Relaxed surfaces of CeRh3B2 (P6/mmm)

Miller indices refer to the conventional cell with roughly a = 5.5 Å, c = 3.1 Å. A slab's termination, or an adsorbate's site, needn't be the most stable one. Unless it was free, the lattice is the bulk crystal's, which may come from another functional.

A (10-11) slab (20 B, 10 Ce and 30 Rh atoms, net moment 9.2 μB), relaxed in r2SCAN:
60
Lattice="6.2899 0 0 1.4761 9.8964 0 0 0 28.4155" pbc="T T F"
Rh 4.666 2.266 8.1
B 6.443 3.15 8.352
B 4.267 8.153 8.451
Ce 3.703 4.946 8.738
Ce 7.715 9.772 8.723
Rh 3.213 0.036 9.25
Rh 1.959 2.493 9.215
Rh 0.758 4.973 9.271
Rh 5.919 7.419 9.313
B 1.613 6.876 9.762
B 3.959 1.958 9.956
Rh 3.396 7.772 10.331
Rh 5.877 2.845 10.485
B 1.572 3.809 10.781
B 5.439 8.772 10.828
Ce 1.471 0.715 11.604
Ce 5.349 5.652 11.63
Rh 4.654 0.74 11.697
Rh 3.464 3.214 11.699
Rh 2.272 5.695 11.662
Rh 7.358 8.16 11.677
B 5.383 2.63 12.533
B 2.999 7.568 12.481
Rh 1.027 3.569 12.935
Rh 4.915 8.498 12.935
B 2.948 4.525 13.342
B 6.861 9.43 13.35
Ce 2.952 1.436 14.208
Rh 6.097 1.436 14.208
Rh 4.887 3.913 14.229
Rh 3.69 6.384 14.208
Ce 6.835 6.384 14.208
Rh 2.493 8.856 14.187
B 0.519 3.338 15.066
B 4.433 8.243 15.073
Rh 2.466 4.27 15.48
Rh 6.354 9.2 15.48
B 0.522 0.242 15.882
B 4.381 5.201 15.935
Rh 1.25 2.132 16.718
Rh 6.312 4.608 16.738
Rh 3.917 9.554 16.717
Ce 4.433 2.157 16.812
Ce 2.032 7.117 16.786
Rh 5.109 7.073 16.754
B 1.942 3.996 17.587
B 5.808 8.959 17.634
Rh 0.027 0.027 17.931
Rh 3.985 4.996 18.084
B 1.945 0.914 18.459
B 5.768 5.892 18.654
Rh 1.462 5.349 19.102
Rh 6.622 7.795 19.144
Rh 3.945 0.379 19.201
Rh 2.691 2.836 19.166
Ce 5.955 2.997 19.693
Ce 3.678 7.822 19.677
B 3.113 4.615 19.965
B 7.227 9.619 20.064
Rh 1.239 0.606 20.316

A (10-11) slab (10 B, 5 Ce and 15 Rh atoms, net moment 4.4 μB), relaxed in r2SCAN with the first 12 atoms held:
30
Lattice="5.5025 0 0 2.7513 5.6562 0 0 0 27.9876" pbc="T T F"
Ce 5.503 1.641 11.641
Rh 4.127 4.47 11.641
Rh 6.878 4.47 11.641
B 2.751 0.303 12.496
Rh 2.751 2.462 12.924
B 2.751 4.621 13.352
Rh 1.376 0.455 14.208
Rh 4.127 0.455 14.208
Ce 5.503 3.283 14.208
B 2.751 1.945 15.063
Rh 2.751 4.104 15.491
B 5.503 0.606 15.919
Rh 5.503 5.117 8.068
B 2.751 1.461 8.307
Ce 2.751 5.538 8.707
Rh 1.379 2.796 9.184
Rh 4.124 2.796 9.184
B 5.503 4.33 9.928
Rh 2.751 0.839 10.46
B 2.751 3.04 10.734
Rh 1.373 2.067 16.738
Rh 4.13 2.067 16.738
Ce 5.503 4.981 16.755
B 2.751 3.537 17.577
Rh 5.503 0.155 18.082
B 5.503 2.107 18.689
Rh 4.159 3.694 19.103
Rh 6.846 3.694 19.103
Ce 2.751 1.1 19.603
B 2.751 4.846 19.94

A (11-21) slab (24 B, 12 Ce and 36 Rh atoms, net moment 13.2 μB), relaxed in r2SCAN:
72
Lattice="8.2107 0 0 0 9.5307 0 0 0 27.8321" pbc="T T F"
Rh 1.049 0 8.105
Ce 5.789 0 8.566
Ce 1.453 4.765 8.622
B 2 1.656 8.796
B 6.109 3.002 8.775
B 6.109 6.529 8.775
B 2 7.875 8.796
Rh 4.124 2.397 9.003
Rh 8.108 2.373 8.976
Rh 4.124 7.134 9.003
Rh 8.108 7.158 8.976
Rh 7.029 4.765 9.777
Rh 3.096 0 9.941
Ce 4.138 4.765 10.701
Ce 0.047 0 10.791
B 0.09 3.216 10.847
B 0.09 6.314 10.847
B 4.199 1.604 10.87
Rh 2.118 2.42 10.866
Rh 6.232 2.405 10.923
Rh 2.118 7.111 10.866
Rh 6.232 7.126 10.923
B 4.199 7.927 10.87
Rh 5.286 0 11.895
Rh 1.214 4.765 11.919
Ce 2.273 0 12.882
B 6.402 1.589 12.884
Rh 0.24 2.394 12.908
Rh 4.341 2.388 12.915
B 2.303 3.173 12.904
Ce 6.388 4.765 12.859
B 2.303 6.358 12.904
Rh 0.24 7.137 12.908
Rh 4.341 7.143 12.915
B 6.402 7.942 12.884
Rh 7.478 0 13.897
Rh 3.412 4.765 13.935
B 0.377 1.593 14.928
Rh 2.439 2.372 14.924
Rh 6.549 2.377 14.917
B 4.488 3.177 14.948
Ce 0.406 4.765 14.95
B 4.488 6.354 14.948
Rh 2.439 7.159 14.924
Rh 6.549 7.153 14.917
B 0.377 7.938 14.928
Ce 4.502 0 14.973
Rh 1.466 0 15.913
Rh 5.604 4.765 15.937
Rh 4.658 2.36 16.909
Rh 4.658 7.17 16.909
B 2.589 1.549 16.985
Rh 0.561 2.346 16.967
B 6.691 3.162 16.962
Ce 2.632 4.765 17.041
B 6.691 6.369 16.962
Rh 0.561 7.185 16.967
B 2.589 7.982 16.985
Ce 6.752 0 17.132
Rh 7.794 4.765 17.891
Rh 3.861 0 18.055
Rh 6.765 2.368 18.829
Rh 6.765 7.162 18.829
Rh 2.782 2.392 18.856
Rh 2.782 7.138 18.856
B 0.679 3.109 19.036
B 0.679 6.421 19.036
B 4.781 1.763 19.057
B 4.781 7.768 19.057
Ce 1.226 0 19.21
Ce 5.101 4.765 19.266
Rh 1.63 4.765 19.727

A (20-21) slab (24 B, 12 Ce and 36 Rh atoms, net moment 3.7 μB), relaxed in r2SCAN:
72
Lattice="5.5025 0 0 0 15.472 0 0 0 26.8417" pbc="T T F"
Ce 0 15.078 7.835
B 2.751 3.509 8.466
B 0 11.347 8.484
Rh 2.751 1.448 8.84
B 2.751 14.702 8.821
Rh 0 9.294 8.895
Rh 1.386 12.965 8.887
Rh 4.117 12.965 8.887
Rh 1.418 5.247 8.955
Rh 4.085 5.247 8.955
B 0 6.787 9.187
Ce 2.751 9.984 9.228
Ce 0 2.591 9.297
B 0 13.633 10.314
B 2.751 5.925 10.352
Rh 1.371 7.599 10.643
Rh 4.132 7.599 10.643
Rh 1.381 15.323 10.627
Rh 4.122 15.323 10.627
Rh 2.751 3.669 10.675
Rh 0 11.405 10.664
B 2.751 1.526 10.878
B 0 9.265 10.936
Ce 0 4.786 11.515
Ce 2.751 12.539 11.513
B 0 0.505 12.106
B 2.751 8.226 12.186
Rh 1.378 2.153 12.49
Rh 4.125 2.153 12.49
Rh 2.751 6.046 12.512
Rh 1.383 9.894 12.492
Rh 4.119 9.894 12.492
Rh 0 13.767 12.478
B 2.751 3.85 12.817
B 0 11.583 12.795
Ce 0 7.222 13.432
Ce 2.751 14.916 13.409
B 0 2.816 14.024
B 2.751 10.554 14.047
Rh 0 0.62 14.33
Rh 1.368 12.244 14.349
Rh 4.135 12.244 14.349
Rh 1.373 4.513 14.352
Rh 4.129 4.513 14.352
Rh 2.751 8.371 14.364
B 2.751 6.161 14.735
B 0 13.912 14.656
Ce 2.751 1.88 15.327
Ce 0 9.599 15.328
B 2.751 12.873 15.905
B 0 5.14 15.963
Rh 0 2.997 16.167
Rh 1.37 6.814 16.215
Rh 4.132 6.814 16.215
Rh 2.751 10.732 16.178
Rh 1.381 14.539 16.199
Rh 4.122 14.539 16.199
B 0 0.74 16.49
B 2.751 8.505 16.528
Ce 2.751 4.075 17.545
Ce 0 12.154 17.613
B 2.751 15.35 17.655
Rh 1.333 1.419 17.886
Rh 4.169 1.419 17.886
Rh 2.751 12.844 17.946
Rh 0 5.218 18.001
B 0 7.436 18.021
Rh 1.365 9.173 17.955
Rh 4.137 9.173 17.955
B 0 3.157 18.376
B 2.751 10.791 18.358
Ce 2.751 7.06 19.007

A (10-10) slab (6 B, 3 Ce and 9 Rh atoms, net moment 3.8 μB), relaxed in r2SCAN with the first 6 atoms held:
18
Lattice="3.047 0 0 0 5.5025 0 0 0 28.2876" pbc="T T F"
B 0 2.751 12.555
Rh 1.524 1.376 13.35
Rh 1.524 4.127 13.35
B 0 0 14.144
Rh 1.524 0 15.732
Ce 0 2.751 15.732
B 0 0 8.221
Rh 1.524 1.36 8.573
Rh 1.524 4.143 8.573
B 0 2.751 9.341
Ce 0 0 11.003
Rh 1.524 2.751 10.955
B 0 0 17.356
Rh 1.524 1.381 18.095
Rh 1.524 4.122 18.095
B 0 2.751 19.105
Ce 0 0 20.361
Rh 1.524 2.751 20.484

A (11-22) slab (16 B, 8 Ce and 24 Rh atoms, net moment 7.4 μB), relaxed in r2SCAN:
48
Lattice="6.2899 0 0 0 9.5307 0 0 0 26.2425" pbc="T T F"
Rh 0.72 2.397 8.1
Ce 2.136 4.808 8.204
B 2.536 1.686 8.547
Rh 5.604 4.779 8.698
B 2.711 7.881 8.708
Rh 4.351 2.366 9.215
Rh 4.413 7.07 9.332
Ce 6.184 9.448 9.303
B 0.112 6.378 9.697
B 0.022 3.222 9.828
Rh 3.096 9.518 9.8
Rh 1.922 7.125 10.479
Rh 1.976 2.373 10.567
B 3.973 1.627 11.098
Ce 3.892 4.73 11.112
Rh 0.799 4.769 11.225
B 3.928 7.935 11.156
Rh 5.859 2.392 11.822
Rh 5.849 7.146 11.804
Ce 1.432 0.002 12.379
Rh 4.61 0.015 12.386
B 1.493 3.196 12.492
B 1.495 6.355 12.475
Rh 3.425 2.387 13.13
Rh 3.411 7.152 13.113
B 5.34 1.589 13.767
B 5.342 7.961 13.751
Rh 2.225 4.78 13.857
Ce 5.403 4.767 13.864
Rh 0.986 2.381 14.438
Rh 0.976 7.157 14.421
Rh 6.036 0.003 15.017
B 2.907 3.17 15.086
B 2.862 6.393 15.145
Ce 2.943 9.495 15.13
Rh 4.859 7.139 15.676
Rh 4.914 2.36 15.763
Rh 3.739 4.753 16.443
B 0.523 7.988 16.415
B 0.434 1.612 16.545
Rh 2.423 2.305 16.91
Ce 0.651 4.683 16.94
Rh 2.484 7.132 17.027
Rh 1.231 0.014 17.545
B 4.124 3.116 17.535
B 4.3 6.451 17.696
Ce 4.699 0.043 18.038
Rh 6.115 7.163 18.142

A (30-31) slab (32 B, 16 Ce and 48 Rh atoms, net moment 15.1 μB), relaxed in r2SCAN:
96
Lattice="11.0051 0 0 2.7513 10.3086 0 0 0 26.8483" pbc="T T F"
Rh 11.017 8.903 7.874
B 2.714 3.555 8.527
B 8.282 3.602 8.515
B 11.015 6.918 8.509
Ce 2.749 9.887 8.502
Ce 8.253 9.891 8.505
Rh 4.063 5.329 8.72
Rh 9.615 5.35 8.719
Rh 12.407 5.33 8.722
Rh 6.942 5.352 8.715
B 5.493 6.778 8.798
Rh 8.251 1.676 9.24
Rh 2.754 1.602 9.266
Ce 5.489 2.817 9.57
Ce 11.015 2.812 9.56
B 11.008 9.842 9.637
B 5.5 9.776 9.697
Rh 4.167 8.019 9.897
Rh 6.834 8.017 9.89
B 2.731 6.273 9.967
B 8.276 6.282 9.956
Rh 9.642 7.926 9.979
Rh 12.373 7.921 9.985
Rh 2.75 4.103 10.696
Rh 8.255 4.125 10.698
Rh 1.369 0.247 11.266
Rh 4.134 0.235 11.26
Rh 6.886 0.264 11.252
Rh 9.621 0.271 11.256
B 2.752 2.005 11.251
B 8.251 2.022 11.251
B 2.733 8.89 11.334
B 8.271 8.881 11.325
Ce 5.498 5.359 11.383
Ce 11.009 5.373 11.358
Rh 2.762 6.801 12.066
Rh 8.245 6.793 12.059
B 5.496 1.227 12.614
B 11.01 1.238 12.62
Rh 1.379 2.909 12.692
Rh 4.128 2.895 12.682
Rh 6.871 2.91 12.686
Rh 9.63 2.919 12.693
Ce 5.503 8.122 12.73
Ce 11.005 8.121 12.735
B 2.769 4.683 12.772
B 8.241 4.679 12.773
Rh 8.263 9.45 13.42
Rh 2.742 9.464 13.428
Ce 2.751 0.482 14.118
Ce 8.254 0.484 14.114
B 5.485 3.922 14.077
B 11.018 3.926 14.075
Rh 4.126 5.71 14.167
Rh 6.875 5.695 14.156
Rh 9.629 5.686 14.155
Rh 12.388 5.695 14.162
B 2.757 7.378 14.234
B 8.249 7.367 14.228
Rh 5.492 1.804 14.783
Rh 11.014 1.812 14.79
Ce 2.756 3.245 15.465
Ce 8.25 3.232 15.491
B 2.734 10.033 15.523
B 8.273 10.023 15.514
B 5.502 6.6 15.597
B 11.008 6.583 15.597
Rh 9.638 8.333 15.592
Rh 12.373 8.341 15.596
Rh 4.12 8.37 15.588
Rh 6.885 8.358 15.582
Rh 11.004 4.48 16.15
Rh 5.503 4.502 16.152
Rh 6.886 0.684 16.863
Rh 9.617 0.679 16.869
B 5.522 2.332 16.881
B 10.983 2.322 16.892
Rh 1.42 0.588 16.959
Rh 4.087 0.586 16.951
B 5.505 9.137 17.151
B 11.002 9.071 17.212
Ce 2.765 5.788 17.279
Ce 8.244 5.793 17.288
Rh 11.008 6.928 17.608
Rh 5.5 7.002 17.582
B 2.761 1.826 18.051
Rh 1.312 3.253 18.134
Rh 4.191 3.276 18.128
Rh 6.852 3.275 18.126
Rh 9.644 3.255 18.13
B 8.243 1.687 18.34
B 10.977 5.003 18.333
B 5.54 5.05 18.321
Ce 2.752 9.022 18.344
Ce 8.256 9.027 18.346
Rh 10.993 10.01 18.975

A (10-12) slab (16 B, 8 Ce and 24 Rh atoms, net moment 8.1 μB), relaxed in r2SCAN:
48
Lattice="5.5025 0 0 0 10.0059 0 0 0 27.1892" pbc="T T F"
Rh 1.438 2.038 8.071
Ce 2.724 4.35 8.257
B 5.485 6.288 8.352
Rh 2.755 9.648 8.741
B 0.028 3.033 9.089
Rh 1.394 7.189 9.428
Rh 4.088 7.215 9.413
B 2.856 1.562 9.459
Ce 5.428 9.959 9.498
Rh 5.473 4.928 9.93
B 2.719 8.577 10.46
Rh 4.127 2.721 10.705
Rh 1.392 2.766 10.789
B 5.488 7.017 10.96
Ce 2.751 5.427 11.416
Rh 2.751 0.492 11.47
B 0.01 3.973 11.915
Rh 1.366 8.223 12.165
Rh 4.108 8.21 12.173
B 2.772 2.44 12.404
Ce 5.499 0.894 12.808
Rh 0.001 5.932 12.869
B 2.736 9.423 13.35
Rh 1.387 3.664 13.605
Rh 4.138 3.658 13.584
B 5.487 7.905 13.839
Rh 2.752 1.39 14.32
Ce 2.747 6.428 14.381
B 0.021 4.883 14.785
Rh 1.357 9.118 15.017
Rh 4.117 9.106 15.024
B 2.761 3.35 15.274
Rh 0 6.831 15.72
Ce 0 1.896 15.774
B 2.736 0.306 16.229
Rh 4.143 4.557 16.4
Rh 1.376 4.602 16.485
B 5.47 8.752 16.729
Rh 2.722 2.395 17.259
B 0.105 5.76 17.73
Ce 2.677 7.369 17.691
Rh 1.336 0.108 17.776
Rh 4.145 0.133 17.761
B 2.78 4.29 18.101
Rh 0.004 7.68 18.449
B 2.733 1.034 18.837
Ce 5.475 2.972 18.932
Rh 4.19 5.285 19.118

A (21-31) slab (28 B, 14 Ce and 42 Rh atoms, net moment 13.4 μB), relaxed in r2SCAN:
84
Lattice="8.2107 0 0 -0.8354 12.5519 0 0 0 26.4335" pbc="T T F"
Rh 0.63 1.917 8.003
B 7.943 3.837 8.16
B -0.577 10.599 8.343
Ce 5.683 1.548 8.462
Ce 5.1 7.639 8.496
Rh 5.996 4.431 8.729
Rh 1.389 10.554 8.743
Rh 5.647 10.706 8.719
Rh 1.797 4.26 8.774
B 3.807 5.01 9.008
B 3.449 11.312 8.99
Rh 3.186 0.536 9.459
B 1.986 2.337 9.498
Rh 2.689 6.802 9.486
B 1.535 8.648 9.498
Ce -0.33 6.238 9.934
Rh -0.522 9.189 10.027
Ce 0.066 0.114 10.089
Rh 3.568 9.368 10.082
Rh -0.155 3.097 10.227
Rh 4.001 3.1 10.166
B 5.631 9.922 10.565
B 6.049 3.711 10.653
Rh 4.902 5.569 10.937
Rh 4.492 11.859 10.903
B 4.18 1.149 11.154
B 3.732 7.419 11.153
Rh 5.779 8.045 11.647
Ce 1.438 11.185 11.598
Rh 2.091 1.804 11.699
Rh 6.201 1.787 11.719
Ce 1.864 4.921 11.674
Rh 1.629 8.069 11.656
B -0.4 8.657 12.11
B 0.042 2.415 12.235
Rh 6.676 10.542 12.387
Rh 7.117 4.268 12.492
B 5.968 6.135 12.715
B 5.543 12.413 12.695
Rh 0.209 0.48 13.217
Rh 4.314 0.48 13.217
Rh -0.209 6.756 13.217
Rh 3.896 6.756 13.217
Ce 3.679 9.88 13.18
Ce 4.114 3.632 13.254
B 2.25 1.099 13.738
B 1.825 7.377 13.719
Rh 0.676 9.244 13.941
Rh 1.117 2.97 14.047
B -0.459 11.097 14.199
B -0.018 4.855 14.323
Rh 1.592 11.726 14.714
Rh 5.702 11.709 14.734
Ce 6.355 2.328 14.836
Rh 6.164 5.443 14.777
Rh 2.014 5.468 14.786
Ce 5.929 8.592 14.759
B 4.061 6.094 15.28
B 3.613 12.363 15.279
Rh 3.301 1.653 15.531
Rh 2.891 7.944 15.497
B 1.744 9.801 15.78
B 2.162 3.59 15.868
Rh -0.263 10.416 16.207
Ce 0.351 0.847 16.344
Rh 3.792 10.413 16.268
Rh 4.225 4.145 16.351
Rh 0.104 4.323 16.407
Ce -0.088 7.274 16.5
B 6.258 4.865 16.936
Rh 5.104 6.71 16.948
B 5.807 11.176 16.936
Rh 5.443 0.425 16.975
B 4.344 2.201 17.443
B 3.986 8.502 17.426
Rh 2.146 2.806 17.715
Rh 6.404 2.958 17.69
Rh 1.797 9.082 17.704
Rh 5.996 9.253 17.66
Ce 2.693 5.874 17.937
Ce 2.11 11.964 17.972
B 0.159 2.914 18.091
B -0.15 9.675 18.274
Rh 7.163 11.596 18.43
